Relaxed surfaces of KNbSe2 (R3m)

Miller indices refer to the conventional cell with roughly a = 3.6 Å, c = 24.1 Å. A slab's termination, or an adsorbate's site, needn't be the most stable one. Unless it was free, the lattice is the bulk crystal's, which may come from another functional.

A (01-12) slab (5 K, 5 Nb and 10 Se atoms), relaxed in r2SCAN+rVV10 with the first 6 atoms held:
20
Lattice="3.6005 0 0 0 8.3022 0 0 0 29.0479" pbc="T T F"
Nb 0 2.342 12.211
Se 0 0.25 13.818
K 1.8 5.949 14.218
Se 0 3.388 14.629
Nb 1.8 1.562 15.23
Se 1.8 7.772 16.836
K 1.8 7.297 7.419
Se 0 1.582 7.917
Se 0 4.799 8.444
Nb 1.8 3.002 9.197
Se 1.8 1.01 10.862
K 0 6.727 10.925
Se 1.8 4.154 11.569
Se 1.8 2.963 17.569
Nb 0 1.09 17.877
K 0 5.499 18.22
Nb 1.8 1.95 19.982
Se 0 0.048 20.324
Se 0 3.645 20.964
K 1.8 6.079 21.769

A (10-11) slab (10 K, 10 Nb and 20 Se atoms), relaxed in r2SCAN+rVV10 with the first 20 atoms held:
40
Lattice="7.201 0 0 -1.8002 8.1047 0 0 0 31.0219" pbc="T T F"
Se 1.8 6.27 12.208
Se 5.401 6.27 12.208
Se 1.8 3.056 12.624
Se 5.401 3.056 12.624
Nb 0 4.799 13.446
Nb 3.6 4.799 13.446
K 0 0.788 13.965
K 3.6 0.788 13.965
Se 0 6.669 15.3
Se 3.6 6.669 15.3
Se 0 3.455 15.716
Se 3.6 3.455 15.716
Nb 1.8 5.199 16.539
Nb 5.401 5.199 16.539
K 1.8 1.188 17.057
K 5.401 1.188 17.057
Se 1.8 7.069 18.393
Se 5.401 7.069 18.393
Se 1.8 3.855 18.808
Se 5.401 3.855 18.808
K 5.392 7.95 7.5
Se 0 5.812 9.058
Se 3.597 5.854 9.09
Se 0.002 2.624 9.549
Se 3.599 2.686 9.548
Nb 1.799 4.401 10.352
Nb 5.401 4.403 10.352
K 1.861 0.355 10.681
K 5.344 0.38 10.714
Nb 3.6 5.6 19.549
Nb 0.006 5.593 19.579
K -0.217 1.457 20.379
K 3.651 2.128 21.153
Se 0.032 7.491 21.53
Se 0.021 4.271 21.916
Nb 2.274 5.942 22.007
Nb 4.954 5.909 22.02
Se 3.654 7.96 22.884
Se 3.566 4.328 23.503
K 0.845 1.806 23.914
